Relaxed crystal structures

Ba8La15WO32 (R-3m), relaxed in HSE06:
{"group": "R-3m", "cell": {"a": 14.797, "c": 17.727}, "sites": [["Ba", "6c", 0, 0, 0.1293], ["Ba", "18h", 0.1659, 0.8341, 0.456], ["La", "9d", 0.5, 0, 0.5], ["La", "18f", 0.2493, 0, 0], ["La", "18h", 0.0828, 0.9172, 0.658], ["W", "3b", 0, 0, 0.5], ["O", "6c", 0, 0, 0.2749], ["O", "18h", 0.0674, 0.9326, 0.4236], ["O", "18h", 0.0948, 0.9052, 0.9213], ["O", "18h", 0.1651, 0.8349, 0.0685], ["O", "36i", 0.0232, 0.2598, 0.741]]}

Ba8La15TiO32 (C2/m), relaxed in HSE06:
{"group": "C2/m", "cell": {"a": 14.595, "b": 14.786, "c": 10.377, "beta": 91.05}, "sites": [["Ba", "4i", 0.129, 0, 0.6284], ["Ba", "4i", 0.3791, 0, 0.3725], ["Ba", "8j", 0.1264, 0.2515, 0.8788], ["La", "2a", 0, 0, 0], ["La", "4f", 0.25, 0.25, 0.5], ["La", "4h", 0, 0.2501, 0.5], ["La", "4i", 0.2594, 0, 0.0072], ["La", "8j", 0.1183, 0.3755, 0.2401], ["La", "8j", 0.1245, 0.1247, 0.2506], ["Ti", "2b", 0, 0.5, 0], ["O", "4i", 0.0163, 0, 0.2323], ["O", "4i", 0.2338, 0, 0.2387], ["O", "4i", 0.2738, 0, 0.7737], ["O", "4i", 0.4911, 0, 0.8028], ["O", "8j", 0.0148, 0.2486, 0.2664], ["O", "8j", 0.1123, 0.3984, 0.0119], ["O", "8j", 0.1227, 0.3597, 0.4789], ["O", "8j", 0.1259, 0.1429, 0.484], ["O", "8j", 0.1284, 0.107, 0.0192], ["O", "8j", 0.2295, 0.2519, 0.2641]]}

Ba8La15GaO32 (R-3m), no spin, relaxed in HSE06:
{"group": "R-3m", "cell": {"a": 14.785, "c": 17.67}, "sites": [["Ba", "6c", 0, 0, 0.1296], ["Ba", "18h", 0.165, 0.835, 0.4557], ["La", "9d", 0.5, 0, 0.5], ["La", "18f", 0.2494, 0, 0], ["La", "18h", 0.0825, 0.9175, 0.6569], ["Ga", "3b", 0, 0, 0.5], ["O", "6c", 0, 0, 0.2753], ["O", "18h", 0.0654, 0.9346, 0.4264], ["O", "18h", 0.0949, 0.9051, 0.9212], ["O", "18h", 0.1651, 0.8349, 0.0688], ["O", "36i", 0.0226, 0.2593, 0.7406]]}

Ba8La15TiO32 (C2/m), relaxed in r2SCAN:
{"group": "C2/m", "cell": {"a": 14.605, "b": 14.825, "c": 10.413, "beta": 91.14}, "sites": [["Ba", "4i", 0.1293, 0, 0.6288], ["Ba", "4i", 0.3799, 0, 0.3731], ["Ba", "8j", 0.1267, 0.2516, 0.8795], ["La", "2a", 0, 0, 0], ["La", "4f", 0.25, 0.25, 0.5], ["La", "4h", 0, 0.2498, 0.5], ["La", "4i", 0.2603, 0, 0.0079], ["La", "8j", 0.1177, 0.3755, 0.24], ["La", "8j", 0.1246, 0.1246, 0.2507], ["Ti", "2b", 0, 0.5, 0], ["O", "4i", 0.0163, 0, 0.232], ["O", "4i", 0.2342, 0, 0.2391], ["O", "4i", 0.2742, 0, 0.7749], ["O", "4i", 0.4917, 0, 0.8032], ["O", "8j", 0.0144, 0.2482, 0.2666], ["O", "8j", 0.1104, 0.3988, 0.0121], ["O", "8j", 0.1226, 0.3597, 0.4782], ["O", "8j", 0.126, 0.1427, 0.4838], ["O", "8j", 0.129, 0.1068, 0.0193], ["O", "8j", 0.2295, 0.2522, 0.2642]]}

Ba8La15SbO32 (R-3m), relaxed in HSE06:
{"group": "R-3m", "cell": {"a": 14.803, "c": 17.973}, "sites": [["Ba", "6c", 0, 0, 0.1267], ["Ba", "18h", 0.1665, 0.8335, 0.2089], ["La", "9d", 0.5, 0, 0.5], ["La", "18f", 0.2497, 0, 0], ["La", "18h", 0.0832, 0.9168, 0.6633], ["Sb", "3b", 0, 0, 0.5], ["O", "6c", 0, 0, 0.2708], ["O", "18h", 0.0704, 0.9296, 0.4152], ["O", "18h", 0.095, 0.905, 0.922], ["O", "18h", 0.166, 0.834, 0.0666], ["O", "36i", 0.0238, 0.2612, 0.7429]]}

Ba8La15RhO32 (R-3m), relaxed in HSE06:
{"group": "R-3m", "cell": {"a": 14.804, "c": 17.623}, "sites": [["Ba", "6c", 0, 0, 0.1302], ["Ba", "18h", 0.1662, 0.8338, 0.4551], ["La", "9d", 0.5, 0, 0.5], ["La", "18f", 0.2492, 0, 0], ["La", "18h", 0.0826, 0.9174, 0.6555], ["Rh", "3b", 0, 0, 0.5], ["O", "6c", 0, 0, 0.2767], ["O", "18h", 0.0668, 0.9332, 0.4261], ["O", "18h", 0.0947, 0.9053, 0.9209], ["O", "18h", 0.1647, 0.8353, 0.0693], ["O", "36i", 0.0231, 0.2593, 0.7401]]}

Ba8La15CrO32 (R-3m), relaxed in HSE06:
{"group": "R-3m", "cell": {"a": 14.777, "c": 17.67}, "sites": [["Ba", "6c", 0, 0, 0.1296], ["Ba", "18h", 0.1649, 0.8351, 0.4556], ["La", "9d", 0.5, 0, 0.5], ["La", "18f", 0.2495, 0, 0], ["La", "18h", 0.0824, 0.9176, 0.6568], ["Cr", "3b", 0, 0, 0.5], ["O", "6c", 0, 0, 0.2751], ["O", "18h", 0.0649, 0.9351, 0.4264], ["O", "18h", 0.0949, 0.9051, 0.9212], ["O", "18h", 0.1652, 0.8348, 0.0689], ["O", "36i", 0.0224, 0.2593, 0.7406]]}

Ba8La15ScO32 (R-3m), relaxed in HSE06:
{"group": "R-3m", "cell": {"a": 14.779, "c": 17.814}, "sites": [["Ba", "6c", 0, 0, 0.1281], ["Ba", "18h", 0.1651, 0.8349, 0.4568], ["La", "9d", 0.5, 0, 0.5], ["La", "18f", 0.2497, 0, 0], ["La", "18h", 0.0826, 0.9174, 0.6601], ["Sc", "3b", 0, 0, 0.5], ["O", "6c", 0, 0, 0.2727], ["O", "18h", 0.0666, 0.9334, 0.422], ["O", "18h", 0.095, 0.905, 0.9217], ["O", "18h", 0.1657, 0.8343, 0.0677], ["O", "36i", 0.0227, 0.26, 0.7417]]}

Ba8La15LuO32 (R-3m), relaxed in HSE06:
{"group": "R-3m", "cell": {"a": 14.788, "c": 17.925}, "sites": [["Ba", "6c", 0, 0, 0.127], ["Ba", "18h", 0.1657, 0.8343, 0.4575], ["La", "9d", 0.5, 0, 0.5], ["La", "18f", 0.2498, 0, 0], ["La", "18h", 0.083, 0.917, 0.6625], ["Lu", "3b", 0, 0, 0.5], ["O", "6c", 0, 0, 0.271], ["O", "18h", 0.0686, 0.9314, 0.4181], ["O", "18h", 0.0951, 0.9049, 0.9219], ["O", "18h", 0.166, 0.834, 0.0668], ["O", "36i", 0.0231, 0.2607, 0.7425]]}
